Relaxed point defects in Ba3InScO5Cu2Te2 (Cmce)

Each is one defect in a periodic cell, named by the atoms that it adds and removes. Nearby atoms may have rearranged, and its site needn't be the most stable one. Unless it was free, the lattice is the bulk crystal's, which may come from another functional.

Cu in place of one Sc atom (Ba24Cu17In8O40Sc7Te16, charge -2), loosely relaxed in r2SCAN:
112
Lattice="12.0574 0 0 0 0 12.0579 3.0144 -14.5724 0" pbc="T T T"
O 7.584 -9.564 0.041
O 10.532 -9.576 0.046
O 4.519 -9.565 0.053
O 13.589 -9.57 0.051
Cu 4.459 -0.007 0.051
Cu 10.512 -0.004 0.059
Te 9.076 -13.065 1.512
Te 3.065 -13.05 1.503
Ba 6.054 -11.234 1.526
Ba 12.069 -11.25 1.521
Sc 9.058 -9.263 1.538
Sc 3.024 -9.244 1.533
O 3.011 -7.317 1.516
Ba 5.99 -7.268 1.512
O 9.06 -7.321 1.544
Ba 12.096 -7.268 1.512
In 3.003 -5.231 1.461
In 9.036 -5.234 1.477
Ba 5.992 -3.318 1.487
Ba 12.046 -3.319 1.492
Te 2.971 -1.607 1.495
Te 9.006 -1.571 1.51
O 4.55 -9.565 2.997
O 7.561 -9.581 3.012
O 10.558 -9.592 3.006
O 13.562 -9.577 2.997
O 1.488 -5.011 2.976
O 4.518 -5.012 2.98
O 7.539 -4.981 3.004
O 10.521 -4.971 3.015
Cu 4.455 -0.004 2.958
Cu 10.556 -0.003 2.957
Cu 1.548 -0.02 3.068
Cu 7.57 -0.014 3.08
O 6.094 -7.33 4.449
O 12.004 -7.332 4.433
Te 6.068 -13.008 4.522
Te 12.107 -13.041 4.54
Ba 3.032 -11.211 4.488
Ba 9.066 -11.245 4.498
Sc 6.048 -9.266 4.487
Sc 12.062 -9.266 4.481
In 6.056 -5.235 4.517
In 12.013 -5.237 4.517
Te 5.977 -1.556 4.509
Te 12.032 -1.542 4.53
Ba 9.044 -7.268 4.557
Ba 2.994 -3.412 4.625
Ba 9.021 -3.317 4.568
Ba 3.016 -7.149 4.688
Cu 10.503 -14.564 5.967
Cu 4.459 -14.48 5.98
O 4.578 -9.58 5.975
O 7.539 -9.569 5.975
O 10.574 -9.554 5.978
O 13.535 -9.574 5.969
O 1.447 -5.097 5.988
O 4.559 -5.099 5.984
Cu 7.584 -14.57 6.077
O 7.572 -5.018 6.067
O 10.485 -5.033 6.062
Cu 10.596 -0.009 6.118
Te 9.101 -12.976 7.531
Te 3.029 -12.936 7.544
Ba 6.066 -11.225 7.519
Ba 12.062 -11.212 7.518
In 3.027 -9.381 7.494
In 9.054 -9.319 7.503
O 3.016 -7.332 7.537
Ba 5.85 -7.186 7.538
Ba 12.244 -7.185 7.539
Ba 5.92 -3.41 7.543
Ba 12.121 -3.419 7.544
Te 8.989 -1.541 7.535
Te 2.961 -1.421 7.533
O 9.021 -7.249 7.576
Cu 3.017 -5.259 7.581
Sc 9.029 -5.308 7.57
Cu 13.582 -14.568 8.955
Cu 7.562 -14.506 8.993
Cu 4.479 -14.532 9.098
O 4.547 -9.592 9.052
O 7.57 -9.598 9.066
O 10.544 -9.587 9.059
O 13.563 -9.578 9.06
O 1.393 -5.084 9.121
O 4.606 -5.081 9.124
O 7.539 -4.998 9.058
O 10.514 -5.006 9.062
Cu 7.508 0 9.1
Ba 3.014 -7.193 10.353
Ba 2.991 -3.429 10.427
Te 12.098 -13.016 10.535
Ba 9.04 -7.339 10.506
Sc 6.048 -5.319 10.547
Ba 9.017 -3.324 10.524
Te 12.017 -1.527 10.545
Te 6.06 -12.985 10.555
Ba 9.069 -11.26 10.581
Ba 3.03 -11.217 10.586
In 6.043 -9.348 10.588
In 12.062 -9.344 10.59
O 6.087 -7.27 10.582
O 11.992 -7.268 10.599
Sc 12.014 -5.317 10.55
Te 5.972 -1.529 10.551
Cu 10.587 -14.569 11.996
O 1.457 -5.017 12.031
O 4.545 -5.02 12.027
O 10.547 -4.982 12.042
Cu 1.549 0.001 12.001
O 7.511 -4.995 12.05

Cu in place of one In atom (Ba24Cu17In7O40Sc8Te16, charge -2), relaxed in r2SCAN:
112
Lattice="12.0574 0 0 0 0 12.0579 3.0144 -14.5724 0" pbc="T T T"
O 7.589 -9.574 0.022
O 10.527 -9.572 0.025
O 4.518 -9.545 0.034
O 13.598 -9.534 0.026
Cu 7.502 -14.553 0.055
Cu 10.519 -0.009 0.104
Te 3.041 -12.98 1.508
Te 9.112 -13.024 1.502
Ba 6.063 -11.216 1.525
Ba 12.073 -11.2 1.531
Sc 3.029 -9.271 1.542
Sc 9.055 -9.253 1.532
O 3.025 -7.363 1.526
O 9.051 -7.324 1.504
Ba 12.209 -7.151 1.517
Ba 5.873 -7.144 1.521
Cu 2.995 -5.276 1.452
In 9.032 -5.235 1.46
Ba 5.894 -3.416 1.488
Ba 12.144 -3.42 1.49
Te 9 -1.606 1.502
Te 2.964 -1.473 1.52
Cu 10.56 -0.007 2.905
Cu 7.556 -14.517 2.964
O 4.551 -9.552 3.027
O 7.565 -9.572 3.029
O 10.556 -9.56 3.025
O 13.57 -9.537 3.033
O 7.54 -5.022 2.999
O 10.519 -5.024 3.006
Cu 4.492 -14.546 3.076
O 1.453 -5.101 3.063
O 4.552 -5.094 3.071
Cu 7.571 -0.022 3.064
Ba 3.017 -7.147 4.369
Ba 2.99 -3.411 4.438
Te 6.062 -13.019 4.541
Te 12.116 -13.048 4.519
Ba 3.032 -11.205 4.525
Ba 9.076 -11.243 4.506
Sc 6.049 -9.26 4.501
Sc 12.063 -9.261 4.503
Ba 9.04 -7.251 4.475
Ba 9.024 -3.331 4.51
Te 5.983 -1.562 4.499
Te 12.014 -1.562 4.501
O 6.092 -7.328 4.558
O 12.01 -7.329 4.569
In 6.031 -5.232 4.571
In 12.033 -5.23 4.572
Cu 10.508 -14.566 5.958
O 4.572 -9.556 6.013
O 7.529 -9.58 5.996
O 10.59 -9.578 6.003
O 13.538 -9.57 6.009
Cu 1.467 -0.003 5.968
O 1.518 -5.019 6.098
O 4.48 -5.034 6.094
O 7.556 -5.004 6.061
O 10.5 -5.005 6.056
Cu 4.557 -0.018 6.081
Cu 10.599 -0.009 6.087
Te 9.077 -13.026 7.548
Ba 12.079 -11.268 7.518
Ba 6.05 -11.249 7.532
In 3.022 -9.321 7.508
In 9.054 -9.338 7.499
Ba 5.994 -7.313 7.54
Ba 12.086 -7.307 7.544
Te 2.971 -1.559 7.522
Te 8.996 -1.526 7.517
Te 3.062 -13.018 7.552
O 2.996 -7.252 7.584
O 9.044 -7.254 7.553
Sc 2.999 -5.309 7.574
Sc 9.031 -5.305 7.559
Ba 5.994 -3.338 7.552
Ba 12.037 -3.334 7.55
Cu 7.488 -14.569 8.992
Cu 13.533 -14.564 8.984
O 4.546 -9.584 9.029
O 7.559 -9.578 9.044
O 10.56 -9.592 9.033
O 13.559 -9.599 9.033
O 1.482 -5.001 9.037
O 4.512 -5.013 9.039
O 7.534 -4.989 9.012
O 10.519 -4.985 9.02
Cu 1.553 -0.007 9.104
Cu 7.534 -0.006 9.113
Te 6.069 -12.966 10.545
O 6.078 -7.267 10.479
O 11.998 -7.266 10.469
Sc 6.028 -5.316 10.509
Sc 12.033 -5.316 10.51
Ba 9.016 -3.334 10.525
Te 12.104 -13.011 10.565
Ba 9.068 -11.256 10.564
Ba 3.038 -11.218 10.554
In 6.043 -9.342 10.582
In 12.063 -9.338 10.58
Ba 9.039 -7.313 10.567
Ba 2.993 -3.427 10.648
Te 5.971 -1.522 10.561
Te 12.021 -1.508 10.56
Ba 3.012 -7.183 10.708
Cu 4.542 -14.5 12.001
O 1.404 -5.101 11.964
O 4.601 -5.095 11.958
O 7.51 -5.022 12.005
O 10.547 -5.017 12
Cu 7.578 -0.008 12.006

Sc in place of one O atom (Ba24Cu16In8O39Sc9Te16, charge +1), loosely relaxed in r2SCAN:
112
Lattice="12.0574 0 0 0 0 12.0579 3.0144 -14.5724 0" pbc="T T T"
O 4.465 -9.551 0.01
O 13.549 -9.491 -0.001
O 10.63 -4.982 0.027
Cu 4.656 -14.48 0.083
Cu 10.69 -14.547 0.065
O 1.564 -5.053 0.05
Ba 6.07 -7.383 1.304
O 9.037 -7.367 1.335
Te 2.907 -13.018 1.394
Te 8.969 -13.001 1.375
Ba 12.021 -11.25 1.412
Sc 9.016 -9.346 1.357
Ba 6.084 -3.222 1.401
Ba 5.965 -11.317 1.479
Sc 2.994 -9.289 1.522
O 2.978 -7.334 1.496
Ba 12.219 -7.168 1.457
In 9.012 -5.242 1.468
Ba 12.124 -3.332 1.569
Te 3.077 -1.478 1.559
Te 9.133 -1.49 1.59
In 3.251 -5.201 1.702
O 10.518 -9.59 2.903
O 7.47 -9.437 2.921
Cu 1.355 -0.004 2.871
Cu 7.374 -0.007 2.883
O 4.474 -9.742 2.974
O 13.534 -9.579 2.987
O 7.344 -5.066 3.009
O 10.457 -5.104 3.044
Cu 7.683 -14.556 3.078
Cu 13.675 -14.477 3.13
O 1.415 -5.013 3.122
O 5.402 -7.245 3.897
Ba 9.438 -7.5 3.97
Sc 5.755 -5.39 4.281
Te 5.93 -13.087 4.421
Te 11.909 -12.996 4.406
Ba 2.972 -11.317 4.447
Ba 8.909 -11.231 4.425
Sc 12.051 -9.353 4.448
Sc 5.903 -9.132 4.369
O 12.053 -7.375 4.487
Ba 9.089 -3.266 4.53
Te 6.072 -1.608 4.546
Ba 2.815 -7.358 4.57
In 12.037 -5.245 4.623
Ba 2.939 -3.228 4.583
Te 12.083 -1.481 4.607
Cu 13.396 -14.519 5.888
O 13.448 -9.619 5.946
O 7.407 -9.549 5.894
O 10.47 -9.507 5.89
O 4.447 -9.44 5.945
O 4.504 -5.069 5.867
Cu 4.4 -0.078 5.872
In 7.54 -6.519 6.051
O 1.545 -4.989 6.123
Cu 7.602 -0.008 6.082
Cu 4.582 -14.545 6.172
O 10.622 -4.961 6.156
O 7.818 -4.481 6.316
Te 2.881 -12.974 7.441
Te 8.924 -13.029 7.368
Ba 5.959 -11.26 7.385
In 8.934 -9.23 7.393
Ba 11.897 -11.265 7.459
In 2.867 -9.435 7.471
O 9.015 -7.058 7.541
O 2.853 -7.297 7.553
Ba 12.021 -7.298 7.563
Sc 2.969 -5.325 7.569
Ba 6.021 -3.28 7.586
Ba 12.163 -3.226 7.617
Te 9.138 -1.481 7.623
Te 3.077 -1.485 7.65
Sc 9.225 -5.013 7.76
Ba 5.486 -7.543 7.944
Cu 10.402 -14.557 8.884
Cu 4.359 -14.523 8.907
O 7.43 -9.537 8.932
O 10.45 -9.415 8.941
O 4.41 -9.62 9.023
O 13.427 -9.622 8.979
O 4.577 -5.123 8.964
Cu 7.643 -14.469 9.123
O 1.576 -4.989 9.095
O 7.644 -4.918 9.136
Cu 13.695 -14.55 9.177
O 10.664 -4.849 9.158
Te 11.956 -13.004 10.429
Te 5.918 -12.946 10.415
Ba 8.987 -11.269 10.394
Ba 2.901 -11.252 10.526
In 12.002 -9.309 10.525
O 6.064 -7.311 10.534
Ba 9.047 -7.287 10.512
O 12.059 -7.209 10.536
Sc 6.089 -5.326 10.511
In 5.984 -9.454 10.559
Sc 12.121 -5.249 10.601
Ba 3.089 -3.354 10.613
Te 6.077 -1.458 10.59
Ba 2.949 -7.217 10.722
Ba 9.098 -3.214 10.663
Te 12.174 -1.494 10.656
Cu 13.426 -14.564 11.911
Cu 7.371 -14.504 11.912
O 4.643 -5.038 11.927
O 7.532 -9.632 12.013
O 10.46 -9.613 11.958
O 7.544 -5.004 12.022

Sc in place of one O atom (Ba24Cu16In8O39Sc9Te16, charge +3), loosely relaxed in r2SCAN:
112
Lattice="12.0574 0 0 0 0 12.0579 3.0144 -14.5724 0" pbc="T T T"
O 13.443 -9.566 0.02
O 4.578 -5.048 0
O 4.317 -9.502 0.068
Cu 1.612 -0.017 0.086
Te 8.915 -13.038 1.239
Te 2.872 -13.079 1.388
Ba 5.823 -11.366 1.387
Ba 11.965 -11.286 1.448
Sc 9.077 -9.291 1.413
Ba 12.116 -7.139 1.435
Sc 2.881 -9.245 1.487
O 8.89 -7.365 1.452
O 2.856 -7.306 1.516
Ba 5.963 -7.22 1.459
In 3.052 -5.227 1.469
In 9.058 -5.237 1.45
Ba 12.098 -3.28 1.467
Te 3.065 -1.659 1.531
Te 9.124 -1.53 1.484
Ba 6.088 -3.347 1.564
Cu 7.397 -0.044 2.68
O 7.498 -9.819 2.796
Cu 1.375 -0.096 2.783
Cu 4.485 -0.003 2.895
O 13.355 -9.552 2.98
O 4.395 -9.515 3.001
O 10.259 -9.477 3.038
O 4.652 -5.285 3.044
O 1.622 -4.932 3.02
O 10.621 -4.892 2.987
O 7.656 -4.931 3.067
Cu 10.726 -0.096 3.068
Sc 8.531 -9.079 4.305
Te 12.038 -13.184 4.395
Te 5.797 -13.072 4.383
Ba 8.979 -12.05 4.423
Ba 2.81 -11.24 4.442
Sc 11.981 -9.141 4.449
Sc 5.764 -9.422 4.455
O 6.754 -7.612 4.45
Ba 2.875 -7.188 4.517
O 12.076 -7.18 4.468
In 12.202 -5.011 4.548
Ba 3.21 -3.358 4.546
Ba 9.054 -3.007 4.533
Te 6.055 -1.366 4.53
Ba 9.383 -6.455 4.613
In 6.176 -5.456 4.569
Te 12.203 -1.613 4.572
O 7.476 -10.041 5.63
O 10.199 -9.42 5.667
Cu 4.266 -0.009 5.915
O 4.47 -9.455 5.956
O 13.373 -9.49 5.963
O 4.629 -5.251 6.039
O 7.674 -4.896 6.023
Cu 10.527 -0.086 5.97
O 1.65 -4.988 6.058
O 10.617 -4.817 6.054
Cu 1.563 -0.006 6.176
Cu 7.684 -0.008 6.185
Te 2.925 -12.977 7.424
Ba 11.988 -11.277 7.419
In 9.068 -9.248 7.43
O 9.123 -7.149 7.424
Te 8.94 -13.139 7.486
Ba 5.979 -11.284 7.502
In 2.963 -9.34 7.506
Ba 6.082 -3.337 7.522
O 2.957 -7.261 7.581
Ba 12.134 -7.207 7.598
Sc 3.065 -5.324 7.581
Sc 9.076 -5.194 7.611
Ba 12.129 -3.28 7.597
Te 3.086 -1.575 7.585
Te 9.123 -1.546 7.641
Ba 5.98 -7.324 7.706
O 7.526 -9.498 8.74
O 10.584 -9.561 8.893
Cu 1.368 -0.009 8.882
O 13.525 -9.601 8.997
O 4.53 -9.528 9.028
O 1.534 -5.052 9.033
O 4.561 -5.016 9.029
O 7.579 -5.03 9.047
Cu 7.414 -0.078 9.002
Cu 13.689 -14.495 9.109
O 10.582 -5.006 9.054
Cu 4.597 -0.091 9.187
Ba 8.967 -11.299 10.311
Te 5.926 -13.11 10.432
Te 11.972 -12.965 10.411
Ba 2.993 -11.223 10.509
In 12.006 -9.352 10.509
Ba 3.069 -7.361 10.537
O 12.012 -7.259 10.498
O 5.99 -7.224 10.503
Ba 9.092 -7.155 10.463
Sc 6.045 -5.275 10.534
Sc 12.101 -5.307 10.517
Ba 3.042 -3.362 10.544
Ba 9.092 -3.307 10.573
Te 6.088 -1.63 10.625
Te 12.124 -1.519 10.58
In 6.127 -9.362 10.68
Cu 13.421 -14.569 11.824
O 10.346 -9.589 11.947
Cu 4.324 -0.119 11.902
Cu 10.679 -14.567 12.018
O 10.592 -5.084 12.025
O 1.48 -5.037 12.029
O 7.522 -5.021 12.028

Sc in place of one O atom (Ba24Cu16In8O39Sc9Te16, charge +5), relaxed in r2SCAN:
112
Lattice="12.0574 0 0 0 0 12.0579 3.0144 -14.5724 0" pbc="T T T"
O 13.816 -9.558 0.074
O 10.548 -9.545 0.051
Cu 4.751 -0.028 0.052
Cu 10.658 -0.017 0.063
O 5.516 -9.296 0.452
Ba 5.745 -6.416 1.054
In 8.92 -5.429 1.404
In 2.904 -5.072 1.414
Ba 11.918 -3.318 1.429
Ba 5.982 -3.012 1.414
Te 8.986 -1.509 1.395
Te 2.898 -1.442 1.406
O 8.328 -7.662 1.452
O 3.078 -7.243 1.452
Ba 12.2 -7.152 1.517
Te 3.048 -13.093 1.624
Te 9.207 -13.036 1.576
Ba 6.05 -11.87 1.587
Ba 12.238 -11.275 1.568
Sc 3.067 -9.19 1.637
Sc 9.361 -9.394 1.661
Sc 6.443 -8.762 2.238
O 7.705 -10.052 2.83
O 7.411 -4.927 2.82
O 4.477 -4.925 2.901
Cu 7.403 -14.565 2.98
O 4.781 -9.705 3.043
O 10.437 -5.298 2.952
O 1.413 -5.008 2.951
Cu 10.41 -0.02 2.97
O 13.741 -9.462 3.055
O 10.686 -9.414 3.056
Cu 1.622 -0.033 3.241
Cu 7.764 -0.012 3.156
O 6.262 -7.602 4.023
In 6.025 -5.412 4.378
Ba 8.96 -3.367 4.4
Ba 2.994 -3.291 4.441
Te 11.963 -1.599 4.422
Te 5.976 -1.456 4.416
In 12.014 -5.214 4.519
Te 12.179 -12.982 4.609
Ba 9.17 -11.371 4.632
Ba 3.057 -11.289 4.589
Sc 12.157 -9.237 4.602
O 12.18 -7.305 4.607
Ba 2.924 -7.161 4.567
Te 6.108 -12.997 4.721
Ba 9.151 -7.266 4.652
Sc 6.001 -9.482 4.853
Cu 10.498 -14.549 5.9
O 4.518 -5.25 5.905
O 7.528 -5.193 5.908
Cu 1.352 -0.009 5.907
O 13.613 -9.562 6.04
O 10.617 -9.505 6.016
O 1.531 -4.989 6.001
O 10.478 -5.045 5.999
O 7.555 -9.607 6.107
O 4.578 -9.463 6.145
Cu 10.69 -0.026 6.091
Cu 4.669 -0.014 6.166
Ba 5.987 -3.272 7.315
Te 2.922 -1.543 7.384
Te 8.982 -1.546 7.394
Ba 5.995 -7.109 7.54
Sc 2.965 -5.262 7.494
Sc 9.019 -5.292 7.488
Ba 12.004 -3.325 7.48
Te 3.086 -13.035 7.602
Te 9.15 -13.028 7.622
Ba 12.114 -11.26 7.587
In 3.002 -9.306 7.599
In 9.103 -9.342 7.578
O 9.002 -7.254 7.572
Ba 12.068 -7.273 7.552
O 2.984 -7.218 7.607
Ba 6.081 -11.32 7.74
Cu 4.39 -0.003 8.841
Cu 13.424 -14.56 8.894
O 4.488 -4.865 8.878
O 7.477 -4.921 8.873
O 10.496 -5.073 9.012
O 1.469 -5.047 9.005
O 10.578 -9.564 9.096
O 13.593 -9.596 9.109
Cu 1.578 -0.057 9.093
Cu 7.703 -0.016 9.101
O 4.467 -9.607 9.18
O 7.641 -9.547 9.312
Sc 5.987 -5.056 10.282
Ba 9.13 -7.204 10.404
Ba 2.887 -7.117 10.437
O 5.905 -7.048 10.364
Ba 2.912 -3.187 10.426
Te 5.973 -1.529 10.357
Te 11.931 -1.546 10.428
Ba 9.164 -11.388 10.545
In 5.989 -9.122 10.492
O 12.107 -7.259 10.539
Sc 12.009 -5.305 10.485
Ba 9 -3.289 10.466
Te 6.113 -13.124 10.608
Te 12.154 -13.02 10.621
Ba 3.041 -11.367 10.582
In 12.128 -9.342 10.619
Cu 4.298 -14.569 11.896
O 7.45 -4.921 11.885
O 4.428 -4.767 11.869
Cu 7.454 -0.003 11.897
O 10.47 -5.231 12.011
O 1.391 -4.977 11.985

Sc in place of one O atom (Ba24Cu16In8O39Sc9Te16, charge -1), relaxed in r2SCAN:
112
Lattice="12.0574 0 0 0 0 12.0579 3.0144 -14.5724 0" pbc="T T T"
O 10.565 -9.449 -0.001
O 4.523 -5.083 0.006
O 7.509 -4.857 0
O 7.665 -9.631 0.083
Cu 7.612 -14.553 0.152
O 4.612 -9.373 0.215
Cu 10.734 -0.107 0.22
O 13.778 -9.119 0.354
Ba 12.206 -11.066 1.499
Sc 9.136 -9.247 1.532
O 9.07 -7.258 1.502
In 9.044 -5.117 1.452
Ba 5.887 -3.341 1.516
Ba 12.082 -3.32 1.509
Te 8.944 -1.588 1.492
Te 2.913 -1.474 1.459
Te 3.108 -12.957 1.572
Te 9.189 -13.004 1.55
Ba 6.097 -11.225 1.598
Ba 6.3 -7.239 1.611
In 3.116 -5.95 1.612
Sc 3.166 -9.108 1.723
Ba 11.85 -7.131 1.867
Cu 10.515 -0.001 2.823
Cu 7.467 -14.484 2.875
O 1.461 -5.068 2.92
O 7.625 -9.52 3.016
O 10.629 -9.536 2.957
O 7.536 -5.019 3.004
O 10.542 -4.973 3.011
O 4.618 -9.526 3.113
O 13.691 -9.424 3.124
O 4.546 -5.041 3.064
Cu 7.586 -0.038 3.144
Cu 4.577 -14.566 3.161
Ba 2.987 -3.39 4.437
Te 11.973 -1.577 4.435
Te 12.193 -13.049 4.473
Ba 9.106 -11.24 4.495
Sc 12.059 -9.202 4.535
O 11.895 -7.251 4.513
Ba 8.988 -3.292 4.514
Te 5.911 -1.54 4.473
Te 6.103 -13.015 4.592
Sc 6.113 -9.241 4.55
O 6.163 -7.293 4.565
Ba 9.037 -7.182 4.605
In 6.028 -5.214 4.573
In 12.055 -5.169 4.583
Ba 3.083 -11.133 4.689
Ba 3.071 -7.358 4.851
Cu 10.484 -14.529 5.829
O 10.573 -9.602 5.93
Cu 1.496 -0.089 5.881
O 7.563 -9.567 6.02
O 4.677 -9.441 5.996
O 13.445 -9.34 5.97
O 1.551 -5.064 6.041
O 10.494 -4.948 6.044
O 4.488 -4.99 6.072
O 7.56 -5.01 6.064
Cu 10.619 -0.084 6.148
Cu 4.503 -0.072 6.161
Ba 12.16 -11.417 7.357
Te 8.884 -1.558 7.437
Te 9.066 -13.061 7.526
In 9.073 -9.343 7.474
Ba 6.042 -7.343 7.506
O 3.215 -7.224 7.51
Ba 5.996 -3.335 7.531
Ba 12.026 -3.23 7.473
Te 2.969 -1.675 7.503
Te 3.181 -13.25 7.616
Ba 5.975 -11.158 7.604
Ba 12.091 -7.3 7.578
O 9.113 -7.221 7.556
Sc 3.011 -5.281 7.572
Sc 9.035 -5.245 7.572
In 2.892 -9.435 7.739
O 10.516 -9.903 8.845
Cu 10.551 -0.176 8.84
Cu 7.401 -14.566 8.907
O 1.439 -4.93 8.988
O 7.537 -4.945 9.044
O 10.456 -4.666 8.963
O 7.634 -9.565 9.088
O 4.548 -5.013 9.081
Cu 7.408 -0.105 9.136
Cu 1.675 -0.187 9.226
O 4.736 -9.407 9.251
O 13.676 -8.375 9.491
O 11.397 -7.016 10.159
In 11.919 -10.219 10.361
Ba 3.662 -7.161 10.407
Sc 11.851 -5.137 10.391
Ba 8.977 -11.408 10.548
Ba 8.996 -7.446 10.545
Ba 8.966 -3.146 10.506
Te 5.805 -1.631 10.52
Te 12.137 -13.393 10.595
Te 6.048 -13.031 10.618
Ba 3.07 -11.004 10.632
Sc 6.161 -5.212 10.563
Ba 2.949 -3.498 10.63
Te 12.03 -1.662 10.555
In 6.185 -9.304 10.702
O 6.293 -7.172 10.665
Sc 12.906 -7.812 11.132
O 1.337 -5.893 11.786
Cu 4.377 -14.555 11.937
Cu 7.315 -0.102 11.936
O 10.568 -4.813 12.023

Sc in place of one O atom (Ba24Cu16In8O39Sc9Te16, charge -3), loosely relaxed in r2SCAN:
112
Lattice="12.0574 0 0 0 0 12.0579 3.0144 -14.5724 0" pbc="T T T"
O 10.598 -9.657 0.038
O 4.542 -9.466 0.03
O 7.647 -9.481 0.006
O 13.652 -9.383 0.109
O 1.489 -5.275 0.056
Cu 4.691 -0.013 0.117
Cu 13.718 -14.56 0.201
Ba 6.377 -7.078 1.031
Ba 6.122 -11.335 1.373
In 9.113 -5.22 1.369
Te 8.975 -1.531 1.431
Te 9.251 -13.007 1.467
Sc 3.083 -9.304 1.535
Sc 9.166 -9.339 1.527
O 9.223 -7.36 1.472
Ba 5.97 -3.266 1.476
Te 2.88 -1.297 1.504
Te 3.101 -12.911 1.606
Ba 12.176 -11.212 1.562
Ba 12.154 -7.21 1.609
Ba 12.117 -3.363 1.562
In 3.179 -5.156 1.701
O 3.383 -7.377 1.899
O 7.535 -5.017 2.684
Cu 13.525 -14.566 2.842
Cu 7.425 -14.294 2.809
O 7.796 -10.132 2.911
O 4.646 -9.775 2.889
O 10.607 -9.668 2.971
O 10.43 -4.858 3.021
O 13.595 -9.425 3.064
Cu 10.844 -14.48 3.155
Cu 4.526 -14.484 3.26
O 1.316 -5.089 3.259
Sc 4.714 -7.773 3.554
O 6.631 -7.813 3.57
Sc 6.449 -9.666 4.323
In 5.624 -5.042 4.347
Ba 8.931 -7.052 4.439
Ba 8.64 -3.357 4.443
Ba 9.25 -11.514 4.529
Sc 11.92 -9.212 4.519
O 11.716 -7.251 4.532
Ba 2.899 -3.253 4.538
Te 11.896 -1.554 4.496
Te 5.895 -1.101 4.461
Te 6.035 -12.857 4.614
Te 12.363 -12.933 4.578
In 11.797 -5.108 4.641
Ba 3.058 -10.933 4.691
Ba 2.363 -6.999 5.051
O 4.698 -8.665 5.298
Cu 10.663 -14.392 5.863
Cu 1.463 -0.013 5.884
O 10.513 -9.703 5.993
O 7.5 -9.647 6.002
O 13.282 -9.286 5.997
O 7.403 -5.342 6.032
O 10.262 -4.829 6.038
O 4.094 -5.02 6.227
Cu 10.575 -0.097 6.237
Cu 7.433 -14.471 6.261
O 1.213 -5.038 6.285
Ba 5.883 -7.248 7.341
Ba 5.859 -3.386 7.297
In 9.05 -9.394 7.482
Sc 8.911 -5.333 7.508
Te 2.882 -1.584 7.542
Te 8.843 -1.569 7.461
Te 3.101 -13.188 7.633
Te 9.163 -13.014 7.614
Ba 6.004 -11.251 7.646
Ba 12.161 -11.204 7.576
In 3.033 -9.399 7.584
O 9.056 -7.296 7.594
Ba 11.88 -3.28 7.613
Ba 11.945 -7.356 7.679
O 2.781 -7.219 7.848
Sc 2.844 -5.239 7.764
O 7.468 -4.824 8.879
Cu 10.428 -0.087 8.909
Cu 4.472 -0.009 8.869
O 7.64 -9.69 9.036
O 10.594 -9.543 9.037
O 10.471 -5.063 9.05
O 4.441 -4.951 9.068
O 4.664 -9.556 9.187
O 13.563 -9.612 9.2
O 1.409 -4.788 9.211
Cu 7.658 -0.012 9.203
Cu 1.563 -0.098 9.26
O 6.206 -7.212 10.307
Ba 9.114 -7.323 10.432
Sc 6.061 -5.247 10.352
Te 5.937 -1.583 10.446
Ba 9.151 -11.282 10.54
O 11.954 -7.251 10.504
Ba 9.013 -3.308 10.458
Te 6.154 -13.075 10.558
Te 12.207 -13.039 10.611
Ba 3.111 -11.215 10.565
In 6.148 -9.298 10.569
In 12.089 -9.327 10.64
Ba 3.094 -7.304 10.616
Sc 12.05 -5.306 10.594
Te 11.959 -1.58 10.592
Ba 3.005 -3.389 10.74
O 7.636 -5.074 11.806
Cu 4.358 -14.461 11.92
O 4.734 -5.159 11.907
Cu 7.47 -0.016 11.853
O 10.636 -4.896 12.031
